Relaxed point defects in LiNb3Cl8 (Cmce)

Each is one defect in a periodic cell, named by the atoms that it adds and removes. Nearby atoms may have rearranged, and its site needn't be the most stable one. Unless it was free, the lattice is the bulk crystal's, which may come from another functional.

One interstitial H atom (Cl64HLi8Nb24, charge -1), relaxed in r2SCAN:
97
Lattice="12.8831 0 0 0 13.2999 0 0 0 13.5054" pbc="T T T"
Nb 8.526 0.058 0.023
Cl 11.167 0.088 0.037
Cl 6.391 3.448 0.54
Cl 12.807 10.087 0.559
Nb 0.011 5.008 1.201
Li 6.462 7.733 1.191
Nb 6.46 11.664 1.218
Li 0.06 0.915 1.353
Cl 2.452 4.748 1.439
Cl 10.463 4.672 1.435
Cl 4.029 11.325 1.434
Cl 8.896 11.399 1.484
Nb 6.414 1.234 1.658
Nb 12.844 7.879 1.663
Cl 3.981 1.464 1.904
Cl 10.41 8.096 1.936
Cl 8.833 1.518 1.976
Cl 2.388 8.163 1.952
Cl 0.063 2.77 2.77
Cl 6.484 9.411 2.795
Cl 6.395 6.129 3.315
Cl 12.873 6.116 3.414
Cl 6.414 12.782 3.428
Cl 12.715 12.764 3.366
Cl 6.345 2.753 3.957
Cl 12.802 9.374 3.966
Cl 2.468 1.347 4.766
Cl 10.476 1.595 4.83
Cl 8.877 8.078 4.807
Cl 4.026 8.184 4.812
Nb 6.446 7.879 5.098
Nb 0.016 1.355 5.153
Cl 3.952 4.747 5.29
Cl 8.815 4.66 5.277
Cl 2.375 11.314 5.279
Cl 10.374 11.329 5.306
Nb 6.39 5.007 5.53
Li 6.348 1.138 5.642
Nb 12.815 11.573 5.609
Li 12.816 7.855 5.711
Cl 0.396 3.603 6.144
Cl 6.515 10.09 6.216
H 12.805 0.023 6.746
Cl 8.121 0.066 6.735
Nb 8.496 6.617 6.746
Cl 11.14 6.571 6.723
Nb 10.759 0.021 6.751
Nb 4.347 6.704 6.75
Cl 1.722 6.76 6.763
Cl 4.694 13.217 6.785
Nb 2.055 13.269 6.769
Cl 6.361 3.232 7.282
Cl 0.033 9.76 7.341
Li 0.032 5.455 7.737
Nb 12.881 1.794 7.841
Li 6.472 12.165 7.878
Nb 6.458 8.32 7.963
Cl 10.444 2.098 8.107
Cl 8.899 8.56 8.213
Cl 4.035 8.681 8.206
Cl 2.44 1.882 8.3
Nb 6.4 5.447 8.399
Nb 12.788 12.015 8.376
Cl 3.969 5.227 8.678
Cl 8.822 5.155 8.691
Cl 10.352 11.799 8.66
Cl 2.349 11.848 8.767
Cl 0.027 3.981 9.509
Cl 6.532 10.568 9.558
Cl 6.482 0.559 10.078
Cl 12.651 0.572 10.123
Cl 12.865 7.249 10.08
Cl 6.422 7.195 10.179
Cl 6.387 3.926 10.71
Cl 12.781 10.601 10.746
Cl 10.462 5.199 11.538
Cl 4.067 11.821 11.541
Cl 2.439 5.262 11.554
Cl 8.92 11.901 11.592
Nb 0.005 5.483 11.826
Nb 6.486 12.112 11.85
Cl 4.001 1.945 12.023
Cl 10.399 8.607 12.049
Cl 8.867 2.027 12.073
Cl 2.388 8.691 12.059
Li 12.842 12.463 12.156
Nb 6.437 1.682 12.288
Li 6.392 5.61 12.311
Nb 12.839 8.354 12.291
Cl 0.043 3.272 12.935
Cl 6.515 9.899 12.968
Cl 8.145 6.614 13.502
Nb 10.805 6.647 13.495
Nb 2.046 6.712 13.501
Cl 4.707 6.741 13.496
Cl 1.727 13.269 13.479
Nb 4.375 13.29 13.485

One interstitial H atom (Cl64HLi8Nb24, atomic moments summing to 0.9 μB), loosely relaxed in r2SCAN:
97
Lattice="12.8831 0 0 0 13.2999 0 0 0 13.5054" pbc="T T T"
Cl 1.738 0.027 0.015
Nb 4.383 0.025 0.019
Nb 8.533 0.016 0.009
Nb 2.092 6.664 0.01
Cl 4.735 6.657 0.013
Cl 8.181 6.684 0.009
Nb 10.825 6.675 0.009
Cl 6.468 3.449 0.546
Cl 0.029 10.099 0.52
Li 0.002 1.048 1.22
Nb 0.01 5.018 1.236
Li 6.452 7.773 1.174
Nb 6.455 11.662 1.237
Cl 2.442 4.713 1.485
Cl 10.459 4.726 1.482
Cl 4.02 11.369 1.482
Cl 8.889 11.36 1.473
Nb 6.463 1.239 1.668
Nb 0.02 7.897 1.656
Cl 8.894 1.485 1.946
Cl 2.448 8.145 1.94
Cl 10.477 8.159 1.939
Cl 4.035 1.498 1.956
Cl 12.88 2.749 2.819
Cl 6.446 9.417 2.816
Cl 6.446 6.139 3.336
Cl 12.697 12.757 3.251
Cl 0.013 6.156 3.438
Cl 6.462 12.791 3.447
Cl 6.467 2.773 3.961
Cl 0.025 9.442 3.964
Cl 2.421 1.466 4.823
Cl 4.018 8.139 4.832
Cl 8.876 8.143 4.818
Cl 10.429 1.518 4.863
Nb 12.87 1.211 5.023
Nb 6.449 7.89 5.109
Cl 4.023 4.703 5.312
Cl 8.891 4.723 5.299
Cl 10.442 11.329 5.347
Cl 2.437 11.439 5.267
Nb 6.457 5.014 5.545
Nb 0.005 11.676 5.482
Li 6.477 1.125 5.59
Li 0.022 7.812 5.64
Cl 0.087 3.42 6.226
Cl 6.445 10.102 6.232
H 0.06 0.035 6.739
Cl 8.186 0.021 6.789
Nb 10.8 0.013 6.773
Nb 2.158 0.066 6.833
Cl 4.753 0.056 6.796
Cl 1.734 6.663 6.767
Nb 4.38 6.666 6.768
Nb 8.529 6.678 6.761
Cl 11.175 6.681 6.755
Cl 6.468 3.246 7.299
Cl 0.072 9.909 7.276
Li 0.002 5.528 7.872
Nb 0.048 1.693 8.012
Nb 6.453 8.331 7.985
Li 6.457 12.22 7.957
Cl 10.479 1.988 8.218
Cl 4.019 8.623 8.23
Cl 8.887 8.639 8.218
Cl 2.473 1.994 8.35
Nb 6.461 5.457 8.42
Nb 0.022 12.095 8.442
Cl 4.034 5.2 8.709
Cl 8.891 5.211 8.7
Cl 2.452 11.828 8.737
Cl 10.471 11.832 8.708
Cl 0.004 3.909 9.554
Cl 6.447 10.566 9.576
Cl 6.451 0.551 10.091
Cl 0.021 7.183 10.084
Cl 12.845 0.551 10.221
Cl 6.462 7.206 10.194
Cl 6.468 3.924 10.714
Cl 0.022 10.576 10.688
Cl 2.441 5.179 11.586
Cl 10.469 5.195 11.584
Cl 8.879 11.842 11.578
Cl 4.025 11.851 11.593
Nb 0.015 5.446 11.867
Nb 6.453 12.103 11.868
Cl 2.456 8.613 12.042
Cl 10.474 8.626 12.04
Cl 4.028 1.982 12.063
Cl 8.894 1.972 12.05
Nb 6.461 1.68 12.298
Nb 0.023 8.321 12.285
Li 0.028 12.276 12.296
Li 6.465 5.565 12.357
Cl 0.005 3.243 12.999
Cl 6.449 9.893 12.991
Cl 11.174 0.011 13.495
